Relaxed crystal structures

BaAlPbH (P3m1), relaxed in r2SCAN+rVV10:
{"group": "P3m1", "cell": {"a": 4.64, "c": 5.318}, "sites": [["Ba", "1a", 0, 0, 0], ["Al", "1b", "1/3", "2/3", 0.4262], ["Pb", "1c", "2/3", "1/3", 0.5538], ["H", "1b", "1/3", "2/3", 0.1039]]}

BaInPbH (P3m1), relaxed in r2SCAN+rVV10:
{"group": "P3m1", "cell": {"a": 4.834, "c": 5.345}, "sites": [["Ba", "1a", 0, 0, 0], ["In", "1b", "1/3", "2/3", 0.4244], ["Pb", "1c", "2/3", "1/3", 0.5801], ["H", "1b", "1/3", "2/3", 0.0645]]}

BaTlPbH (P3m1), relaxed in r2SCAN+rVV10:
{"group": "P3m1", "cell": {"a": 4.886, "c": 5.378}, "sites": [["Ba", "1a", 0, 0, 0], ["Tl", "1b", "1/3", "2/3", 0.4112], ["Pb", "1c", "2/3", "1/3", 0.5731], ["H", "1b", "1/3", "2/3", 0.033]]}

BaInPbH (R3m), relaxed in r2SCAN+rVV10:
{"group": "R3m", "cell": {"a": 4.845, "c": 33.018}, "sites": [["Ba", "3a", 0, 0, 0], ["Ba", "3a", 0, 0, 0.1543], ["In", "3a", 0, 0, 0.7383], ["In", "3a", 0, 0, 0.4157], ["Pb", "3a", 0, 0, 0.8837], ["Pb", "3a", 0, 0, 0.5906], ["H", "3a", 0, 0, 0.6814], ["H", "3a", 0, 0, 0.4718]]}

BaTlGeH (P3m1), relaxed in PBEsol:
{"group": "P3m1", "cell": {"a": 4.647, "c": 5.201}, "sites": [["Ba", "1a", 0, 0, 0], ["Ge", "1b", "1/3", "2/3", 0.3839], ["Tl", "1c", "2/3", "1/3", 0.562], ["H", "1b", "1/3", "2/3", 0.0552]]}

RaInPbH (Pmn21), relaxed in r2SCAN+rVV10:
{"group": "Pmn2_1", "cell": {"a": 4.836, "b": 5.464, "c": 8.684}, "sites": [["Ra", "2a", 0, 0.0201, 0], ["In", "2a", 0, 0.4371, 0.3304], ["Pb", "2a", 0, 0.4187, 0.6682], ["H", "2a", 0, 0.0815, 0.3269]]}
